Relaxed point defects in Ba3Nb2O8 (R-3m)

Each is one defect in a periodic cell, named by the atoms that it adds and removes. Nearby atoms may have rearranged, and its site needn't be the most stable one. Unless it was free, the lattice is the bulk crystal's, which may come from another functional.

One interstitial O atom (Ba3Nb2O9), relaxed in r2SCAN with the lattice free:
14
Lattice="5.9812 0.0106 0.0029 8.9627 -5.2497 0.0337 -5.9772 3.5386 -7.2283" pbc="T T T"
Ba -0.157 3.446 -7.206
O 0.43 0.026 -6.87
Nb 2.981 1.633 -5.567
O 1.423 2.415 -4.973
O 3.03 -0.094 -4.898
O 7.372 -2.714 -4.84
Ba 6.013 -0.07 -4.256
Ba 8.966 -1.834 -2.804
O -1.441 0.939 -2.231
O 5.873 -1.844 -2.134
O 1.575 0.666 -2.049
Nb 11.984 -3.558 -1.452
O 9.589 -2.513 -0.21
O 3.031 -1.133 -0.245
